Relaxed structures: amorphous Ca0.5Zr0.5O1.09N0.27 on 4H-SiC

The learned potential PET-MAD made the insulator by melting and quenching. DFT then relaxed each cell, the stacks only partly.

A periodic stack with two interfaces, and hydrogen caps where the channel is cut (C120Ca21H24N14O54Si120Zr21), relaxed in r2SCAN:
374
Lattice="9.2284 5.328 0 -9.2284 5.328 0 0 0 46.8394" pbc="T T T"
Si 0.022 0.041 0.006
Si 1.538 2.651 0.034
Si -6.162 5.335 0.021
Si 3.013 5.376 0.01
Si 4.577 7.947 0.012
Si -1.573 7.967 0.033
Si 6.148 5.318 0.43
C -3.062 1.783 0.621
C -0.02 1.799 0.609
C 3.082 1.782 0.635
C -4.615 4.423 0.594
C 1.526 4.433 0.621
C -1.53 4.452 0.581
C 4.577 4.456 0.609
C -3.117 7.108 0.622
C -0.008 7.098 0.593
C 3.028 7.121 0.645
C -1.52 9.77 0.645
C 1.525 9.764 0.621
Si -3.067 1.787 2.547
Si -0.002 1.787 2.497
Si -4.616 4.439 2.493
Si -1.527 4.443 2.473
Si 1.527 4.441 2.5
Si 4.598 4.435 2.547
Si -6.145 7.102 2.505
Si -3.089 7.095 2.498
Si 0.001 7.092 2.485
Si 3.057 7.111 2.514
Si 1.539 9.764 2.505
Si -1.524 9.766 2.562
C -1.538 0.888 3.142
C 1.538 0.888 3.142
C -6.152 3.552 3.142
C -3.076 3.552 3.142
C 0 3.552 3.142
C 3.076 3.552 3.142
C 6.152 3.552 3.142
C -4.614 6.216 3.142
C -1.538 6.216 3.142
C 1.538 6.216 3.142
C 4.614 6.216 3.142
C 0 8.88 3.142
Si -1.538 0.888 5.036
Si 1.538 0.888 5.036
Si -6.152 3.552 5.036
Si -3.076 3.552 5.036
Si 0 3.552 5.036
Si 3.076 3.552 5.036
Si 6.152 3.552 5.036
Si -4.614 6.216 5.036
Si -1.538 6.216 5.036
Si 1.538 6.216 5.036
Si 4.614 6.216 5.036
Si 0 8.88 5.036
C -3.076 1.776 5.666
C 0 1.776 5.666
C 3.076 1.776 5.666
C -7.69 4.44 5.666
C -4.614 4.44 5.666
C -1.538 4.44 5.666
C 1.538 4.44 5.666
C 4.614 4.44 5.666
C 7.69 4.44 5.666
C -3.076 7.104 5.666
C 0 7.104 5.666
C 3.076 7.104 5.666
Si -3.076 1.776 7.554
Si 0 1.776 7.554
Si 3.076 1.776 7.554
Si -7.69 4.44 7.554
Si -4.614 4.44 7.554
Si -1.538 4.44 7.554
Si 1.538 4.44 7.554
Si 4.614 4.44 7.554
Si 7.69 4.44 7.554
Si -3.076 7.104 7.554
Si 0 7.104 7.554
Si 3.076 7.104 7.554
C 0 0 8.178
C -4.614 2.664 8.178
C -1.538 2.664 8.178
C 1.538 2.664 8.178
C 4.614 2.664 8.178
C -6.152 5.328 8.178
C -3.076 5.328 8.178
C 0 5.328 8.178
C 3.076 5.328 8.178
C 6.152 5.328 8.178
C -1.538 7.992 8.178
C 1.538 7.992 8.178
Si 0 0 10.071
Si -4.614 2.664 10.071
Si -1.538 2.664 10.071
Si 1.538 2.664 10.071
Si 4.614 2.664 10.071
Si -6.152 5.328 10.071
Si -3.076 5.328 10.071
Si 0 5.328 10.071
Si 3.076 5.328 10.071
Si 6.152 5.328 10.071
Si -1.538 7.992 10.071
Si 1.538 7.992 10.071
C -3.076 1.776 10.702
C 0 1.776 10.702
C 3.076 1.776 10.702
C -7.69 4.44 10.702
C -4.614 4.44 10.702
C -1.538 4.44 10.702
C 1.538 4.44 10.702
C 4.614 4.44 10.702
C 7.69 4.44 10.702
C -3.076 7.104 10.702
C 0 7.104 10.702
C 3.076 7.104 10.702
H -3.076 1.776 11.772
H 0 1.776 11.772
H 3.076 1.776 11.772
H -7.69 4.44 11.772
H -4.614 4.44 11.772
H -1.538 4.44 11.772
H 1.538 4.44 11.772
H 4.614 4.44 11.772
H 7.69 4.44 11.772
H -3.076 7.104 11.772
H 0 7.104 11.772
H 3.076 7.104 11.772
H -3.076 1.776 15.632
H 0 1.776 15.632
H 3.076 1.776 15.632
H -7.69 4.44 15.632
H -4.614 4.44 15.632
H -1.538 4.44 15.632
H 1.538 4.44 15.632
H 4.614 4.44 15.632
H 7.69 4.44 15.632
H -3.076 7.104 15.632
H 0 7.104 15.632
H 3.076 7.104 15.632
C -3.076 1.776 16.702
C 0 1.776 16.702
C 3.076 1.776 16.702
C -7.69 4.44 16.702
C -4.614 4.44 16.702
C -1.538 4.44 16.702
C 1.538 4.44 16.702
C 4.614 4.44 16.702
C 7.69 4.44 16.702
C -3.076 7.104 16.702
C 0 7.104 16.702
C 3.076 7.104 16.702
Si 0 0 17.333
Si -4.614 2.664 17.333
Si -1.538 2.664 17.333
Si 1.538 2.664 17.333
Si 4.614 2.664 17.333
Si -6.152 5.328 17.333
Si -3.076 5.328 17.333
Si 0 5.328 17.333
Si 3.076 5.328 17.333
Si 6.152 5.328 17.333
Si -1.538 7.992 17.333
Si 1.538 7.992 17.333
C 0 0 19.227
C -4.614 2.664 19.227
C -1.538 2.664 19.227
C 1.538 2.664 19.227
C 4.614 2.664 19.227
C -6.152 5.328 19.227
C -3.076 5.328 19.227
C 0 5.328 19.227
C 3.076 5.328 19.227
C 6.152 5.328 19.227
C -1.538 7.992 19.227
C 1.538 7.992 19.227
Si -3.076 1.776 19.85
Si 0 1.776 19.85
Si 3.076 1.776 19.85
Si -7.69 4.44 19.85
Si -4.614 4.44 19.85
Si -1.538 4.44 19.85
Si 1.538 4.44 19.85
Si 4.614 4.44 19.85
Si 7.69 4.44 19.85
Si -3.076 7.104 19.85
Si 0 7.104 19.85
Si 3.076 7.104 19.85
C -3.076 1.776 21.738
C 0 1.776 21.738
C 3.076 1.776 21.738
C -7.69 4.44 21.738
C -4.614 4.44 21.738
C -1.538 4.44 21.738
C 1.538 4.44 21.738
C 4.614 4.44 21.738
C 7.69 4.44 21.738
C -3.076 7.104 21.738
C 0 7.104 21.738
C 3.076 7.104 21.738
Si -1.538 0.888 22.369
Si 1.538 0.888 22.369
Si -6.152 3.552 22.369
Si -3.076 3.552 22.369
Si 0 3.552 22.369
Si 3.076 3.552 22.369
Si 6.152 3.552 22.369
Si -4.614 6.216 22.369
Si -1.538 6.216 22.369
Si 1.538 6.216 22.369
Si 4.614 6.216 22.369
Si 0 8.88 22.369
C -1.538 0.888 24.262
C 1.538 0.888 24.262
C -6.152 3.552 24.262
C -3.076 3.552 24.262
C 0 3.552 24.262
C 3.076 3.552 24.262
C 6.152 3.552 24.262
C -4.614 6.216 24.262
C -1.538 6.216 24.262
C 1.538 6.216 24.262
C 4.614 6.216 24.262
C 0 8.88 24.262
Si 0.001 1.774 24.895
Si 3.078 1.776 24.9
Si -4.621 4.436 24.909
Si -1.538 4.438 24.873
Si 1.544 4.436 24.871
Si 4.619 4.433 24.893
Si -3.073 7.105 24.883
Si 0 7.107 24.874
Si 3.08 7.107 24.906
Si 6.154 7.101 24.911
Si -1.531 9.768 24.898
Si 1.539 9.765 24.907
C 1.554 4.432 26.745
C -3.061 7.096 26.746
C 0.006 7.106 26.744
C 0.011 1.776 26.797
C -4.621 4.433 26.811
C -1.526 4.436 26.756
C 4.63 4.418 26.776
C -6.147 7.106 26.806
C 3.089 7.104 26.806
C 6.166 7.093 26.829
C -1.509 9.77 26.776
C 1.543 9.761 26.816
Si 0.023 5.336 27.287
Si -1.523 2.672 27.378
Si 1.546 2.675 27.394
Si -6.161 5.331 27.438
Si -3.063 5.328 27.375
Si 3.095 5.312 27.389
Si 6.175 5.28 27.414
Si -4.573 7.968 27.402
Si -1.534 7.992 27.406
Si 1.531 7.976 27.405
Si -4.601 2.66 27.48
Si -9.218 5.326 27.452
O 6.204 5.17 29.036
O -3.073 5.313 28.989
O 0.073 5.329 28.956
O 3.07 5.257 29.006
O 0.109 0.1 29.093
O 1.498 2.745 29.084
O -1.453 2.765 29.07
O -6.208 5.436 29.107
O -4.509 7.879 29.062
O 1.443 7.891 29.058
O 4.661 7.938 29.121
N -1.529 7.985 29.097
Zr -0.107 3.707 30.219
Zr -0.135 7.1 30.223
Zr -4.443 5.889 30.348
Ca 6.299 6.942 30.303
Ca 3.056 6.995 30.305
Ca 3.24 3.592 30.363
Zr -7.868 5.909 30.606
Zr -2.763 8.89 30.581
O 0.735 2.349 31.52
N -0.379 5.204 31.595
N -3.905 7.452 31.598
O -3.377 4.738 31.669
O 5.951 5.227 31.662
O -6.101 5.758 31.7
O 1.371 7.422 31.808
N -1.301 7.982 31.795
O 2.89 5.167 31.88
O 0.398 10.344 32.071
Zr -2.222 6.228 32.612
Zr 1.217 5.708 32.873
Ca -4.979 4.172 33.232
Ca 4.583 5.576 33.331
Zr 0.036 8.711 33.274
Ca -5.287 7.372 33.484
Ca 0.071 1.364 33.722
O -3.988 2.313 33.88
O -0.395 6.578 34.011
O 1.99 8.713 34.063
O -3.534 6.045 34.165
O -1.222 3.066 34.494
O 2.084 4.842 34.593
N -0.878 9.863 34.729
O -7.023 6.455 34.786
O 4.893 3.885 34.888
Zr -2.946 2.956 35.489
Ca -0.142 4.679 35.516
Zr -6.924 4.611 35.577
Zr 6.649 4.575 35.785
N -4.985 4.17 36.081
Zr 3.157 3.949 36.336
Ca -3.644 6.099 36.394
O 6.515 6.517 36.447
O -2.037 4.404 36.826
O 1.275 3.686 37.023
O 3.844 2.23 37.313
O -2.355 8.758 37.37
O 1.476 9.715 37.404
O 4.18 5.055 37.544
Ca 1.838 1.461 38.108
Ca -0.281 8.392 38.079
Ca -5.732 3.806 38.357
Ca -0.269 4.201 38.605
Ca 5.786 6.452 38.627
Ca 5.155 3.343 38.933
O -0.446 6.347 39.133
O 1.061 2.753 39.647
O 4.53 7.841 39.788
O -6.569 5.243 39.883
O -1.59 1.642 40.318
O 5.409 5.139 40.389
N -0.599 8.961 40.38
O -3.174 7.221 40.504
Zr -1.211 7.006 40.843
Ca -2.892 3.446 41.148
Zr 7.407 5.117 41.219
Zr 1.463 9.564 41.201
Zr 0.36 2.381 41.412
Ca -5.166 6.296 41.424
Zr 3.807 6.641 41.385
N 2.032 7.666 41.828
N -0.746 3.958 41.99
N 0.161 0.304 42.275
O 5.144 7.462 42.525
N 2.252 2.325 42.584
O -3.347 5.192 42.569
O -6.467 4.918 42.669
O 2.897 5.295 42.698
O -0.608 6.947 42.819
O 6.761 4.493 42.981
Zr 1.381 6.477 43.696
Ca -3.041 7.289 43.81
Ca -4.809 4.089 43.949
Zr -1.441 4.449 43.904
Zr -7.614 6.134 43.859
Ca -0.497 9.089 43.852
Zr 2.949 3.65 44.035
Ca 6.101 6.394 44.242
N -1.653 2.741 44.981
N 4.492 2.889 45.033
N 0.108 5.335 44.977
O 1.454 7.969 45.097
O 0.072 0.074 45.218
O 1.6 2.575 45.22
O -6.223 5.349 45.236
O -3.048 5.37 45.17
O 2.871 5.423 45.218
O 4.594 7.705 45.273
O -1.665 8.074 45.29
Si -1.53 2.701 46.682
Si 4.593 2.677 46.726
Si 0.013 5.325 46.709
Si -3.071 5.334 46.811
Si 1.505 8.002 46.779
